Relaxed structures from a DFT study of the reaction SbH3(g) → SbH2* + H* (dissociative adsorption) at two neighbouring rebonded atoms at a step's foot (bare Si and bare Si) on otherwise H-covered Si(001)-2×1 with rebonded SB steps

They can include metastable forms and reference structures, such as a clean host or a free molecule. Learned potentials proposed many of the starting structures, and made any amorphous part.

A slab (H93SbSi204), relaxed in r2SCAN+rVV10 with the first 128 atoms held:
298
Lattice="15.3748 0 0 0 30.7495 0 0 0 25" pbc="T T F"
H 1.922 0.789 6
H 5.766 0.789 6
H 9.609 0.789 6
H 13.453 0.789 6
H 1.922 3.055 6
H 5.766 3.055 6
H 9.609 3.055 6
H 13.453 3.055 6
H 1.922 4.633 6
H 5.766 4.633 6
H 9.609 4.633 6
H 13.453 4.633 6
H 1.922 6.899 6
H 5.766 6.899 6
H 9.609 6.899 6
H 13.453 6.899 6
H 1.922 8.476 6
H 5.766 8.476 6
H 9.609 8.476 6
H 13.453 8.476 6
H 1.922 10.742 6
H 5.766 10.742 6
H 9.609 10.742 6
H 13.453 10.742 6
H 1.922 12.32 6
H 5.766 12.32 6
H 9.609 12.32 6
H 13.453 12.32 6
H 1.922 14.586 6
H 5.766 14.586 6
H 9.609 14.586 6
H 13.453 14.586 6
H 1.922 16.164 6
H 5.766 16.164 6
H 9.609 16.164 6
H 13.453 16.164 6
H 1.922 18.43 6
H 5.766 18.43 6
H 9.609 18.43 6
H 13.453 18.43 6
H 1.922 20.007 6
H 5.766 20.007 6
H 9.609 20.007 6
H 13.453 20.007 6
H 1.922 22.273 6
H 5.766 22.273 6
H 9.609 22.273 6
H 13.453 22.273 6
H 1.922 23.851 6
H 5.766 23.851 6
H 9.609 23.851 6
H 13.453 23.851 6
H 1.922 26.117 6
H 5.766 26.117 6
H 9.609 26.117 6
H 13.453 26.117 6
H 1.922 27.695 6
H 5.766 27.695 6
H 9.609 27.695 6
H 13.453 27.695 6
H 1.922 29.961 6
H 5.766 29.961 6
H 9.609 29.961 6
H 13.453 29.961 6
Si 1.922 1.922 6.968
Si 5.766 1.922 6.968
Si 9.609 1.922 6.968
Si 13.453 1.922 6.968
Si 1.922 5.766 6.968
Si 5.766 5.766 6.968
Si 9.609 5.766 6.968
Si 13.453 5.766 6.968
Si 1.922 9.609 6.968
Si 5.766 9.609 6.968
Si 9.609 9.609 6.968
Si 13.453 9.609 6.968
Si 1.922 13.453 6.968
Si 5.766 13.453 6.968
Si 9.609 13.453 6.968
Si 13.453 13.453 6.968
Si 1.922 17.297 6.968
Si 5.766 17.297 6.968
Si 9.609 17.297 6.968
Si 13.453 17.297 6.968
Si 1.922 21.14 6.968
Si 5.766 21.14 6.968
Si 9.609 21.14 6.968
Si 13.453 21.14 6.968
Si 1.922 24.984 6.968
Si 5.766 24.984 6.968
Si 9.609 24.984 6.968
Si 13.453 24.984 6.968
Si 1.922 28.828 6.968
Si 5.766 28.828 6.968
Si 9.609 28.828 6.968
Si 13.453 28.828 6.968
Si 0 1.922 8.327
Si 3.844 1.922 8.327
Si 7.687 1.922 8.327
Si 11.531 1.922 8.327
Si 0 5.766 8.327
Si 3.844 5.766 8.327
Si 7.687 5.766 8.327
Si 11.531 5.766 8.327
Si 0 9.609 8.327
Si 3.844 9.609 8.327
Si 7.687 9.609 8.327
Si 11.531 9.609 8.327
Si 0 13.453 8.327
Si 3.844 13.453 8.327
Si 7.687 13.453 8.327
Si 11.531 13.453 8.327
Si 0 17.297 8.327
Si 3.844 17.297 8.327
Si 7.687 17.297 8.327
Si 11.531 17.297 8.327
Si 0 21.14 8.327
Si 3.844 21.14 8.327
Si 7.687 21.14 8.327
Si 11.531 21.14 8.327
Si 0 24.984 8.327
Si 3.844 24.984 8.327
Si 7.687 24.984 8.327
Si 11.531 24.984 8.327
Si 0 28.828 8.327
Si 3.844 28.828 8.327
Si 7.687 28.828 8.327
Si 11.531 28.828 8.327
Si 0 3.844 9.63
Si 3.844 3.844 9.63
Si 7.688 3.844 9.63
Si 11.531 3.844 9.63
Si 3.863 11.526 9.616
Si 7.667 11.526 9.615
Si 11.551 11.526 9.615
Si 15.357 11.527 9.614
Si 3.863 26.911 9.616
Si 7.668 26.911 9.616
Si 11.551 26.911 9.616
Si 15.355 26.911 9.616
Si 3.869 15.38 9.669
Si 7.661 15.381 9.668
Si 11.556 15.38 9.669
Si 15.351 15.381 9.668
Si 3.877 19.218 9.711
Si 7.655 19.218 9.711
Si 11.564 19.218 9.711
Si 15.342 19.218 9.711
Si 3.869 23.056 9.669
Si 7.663 23.056 9.669
Si 11.556 23.056 9.669
Si 15.35 23.056 9.669
Si 3.846 7.718 9.794
Si 7.686 7.718 9.795
Si 11.533 7.718 9.794
Si 15.373 7.718 9.795
Si 3.846 30.719 9.795
Si 7.685 30.719 9.795
Si 11.533 30.719 9.794
Si 15.373 30.719 9.795
Si 1.922 3.844 10.944
Si 5.766 3.844 10.945
Si 9.609 3.844 10.944
Si 13.453 3.844 10.945
Si 1.922 11.496 10.87
Si 9.609 11.497 10.868
Si 1.922 26.94 10.869
Si 9.609 26.94 10.869
Si 5.766 11.58 10.958
Si 13.454 11.581 10.955
Si 1.922 15.38 10.954
Si 9.608 15.382 10.951
Si 1.922 19.218 11.006
Si 9.609 19.218 11.007
Si 1.922 23.056 10.953
Si 9.609 23.056 10.953
Si 5.766 26.857 10.958
Si 13.453 26.857 10.958
Si 5.766 15.427 11.074
Si 13.454 15.429 11.072
Si 5.766 23.008 11.073
Si 13.453 23.009 11.073
Si 1.922 7.758 11.234
Si 5.766 7.777 11.245
Si 9.611 7.757 11.235
Si 13.452 7.776 11.244
Si 5.766 19.218 11.174
Si 13.453 19.218 11.174
Si 1.922 30.679 11.234
Si 5.766 30.659 11.245
Si 9.609 30.679 11.234
Si 13.453 30.659 11.245
Si 1.921 13.393 12.163
Si 9.605 13.395 12.158
Si 1.922 25.043 12.161
Si 9.609 25.043 12.161
Si 5.766 13.469 12.34
Si 13.456 13.471 12.335
Si 1.922 17.268 12.304
Si 9.609 17.268 12.305
Si 1.922 21.167 12.304
Si 9.609 21.167 12.304
Si 5.766 24.966 12.338
Si 13.453 24.966 12.338
Si 1.922 2.01 12.429
Si 5.766 2.003 12.427
Si 9.609 2.009 12.428
Si 13.453 2.003 12.426
Si 1.922 5.678 12.429
Si 5.766 5.684 12.426
Si 9.61 5.677 12.429
Si 13.452 5.684 12.427
Si 1.92 9.848 12.526
Si 9.614 9.849 12.524
Si 1.922 28.588 12.526
Si 9.609 28.588 12.525
Si 5.767 9.879 12.559
Si 13.448 9.88 12.552
Si 5.766 17.271 12.557
Si 13.453 17.272 12.556
Si 5.766 21.164 12.556
Si 13.453 21.164 12.556
Si 5.766 28.557 12.56
Si 13.453 28.557 12.559
Si 3.845 2.638 13.642
Si 7.686 2.638 13.642
Si 11.533 2.637 13.641
Si 15.373 2.638 13.642
Si 3.845 5.049 13.642
Si 7.686 5.049 13.642
Si 11.533 5.048 13.643
Si 15.373 5.049 13.642
Si 0.061 13.132 13.57
Si 3.781 13.133 13.568
Si 7.751 13.132 13.57
Si 11.468 13.14 13.556
Si 0.062 25.303 13.567
Si 3.781 25.303 13.567
Si 7.75 25.303 13.567
Si 11.469 25.303 13.567
Si 0.019 10.632 13.735
Si 3.82 10.634 13.737
Si 7.714 10.632 13.736
Si 11.509 10.642 13.742
Si 0.024 27.801 13.736
Si 3.82 27.801 13.737
Si 7.711 27.801 13.736
Si 11.507 27.802 13.736
Si 0.115 17.18 13.804
Si 3.728 17.18 13.804
Si 7.803 17.179 13.805
Si 11.416 17.179 13.804
Si 0.116 21.256 13.804
Si 3.728 21.256 13.804
Si 7.803 21.255 13.804
Si 11.416 21.256 13.804
Si 0.711 15.067 14.902
Si 3.132 15.067 14.901
Si 8.402 15.065 14.903
Si 10.822 15.064 14.901
Si 0.712 23.369 14.9
Si 3.132 23.369 14.9
Si 8.399 23.369 14.9
Si 10.82 23.369 14.9
H 3.845 2.113 15.04
H 7.687 2.112 15.039
H 11.532 2.111 15.039
H 15.373 2.112 15.04
H -0.001 5.574 15.04
H 3.845 5.576 15.039
H 7.687 5.574 15.04
H 11.531 5.572 15.042
Si 0.714 19.218 14.98
Si 3.129 19.218 14.981
Si 8.402 19.217 14.981
Si 10.817 19.217 14.98
H 0.031 10.138 15.145
H 3.805 10.142 15.146
H 7.724 10.138 15.145
H 0.039 28.293 15.146
H 3.804 28.293 15.146
H 7.727 28.293 15.146
H 11.492 28.293 15.146
Sb 11.509 9.665 16.146
H 0.227 15.068 16.315
H 3.616 15.067 16.315
H 7.919 15.064 16.317
H 11.308 15.063 16.313
H 0.227 23.369 16.314
H 3.616 23.369 16.314
H 7.915 23.369 16.314
H 11.304 23.369 16.314
H 0.221 19.218 16.391
H 3.622 19.218 16.391
H 7.91 19.217 16.391
H 11.31 19.217 16.39
H 10.243 10.716 16.623
H 12.689 10.801 16.65
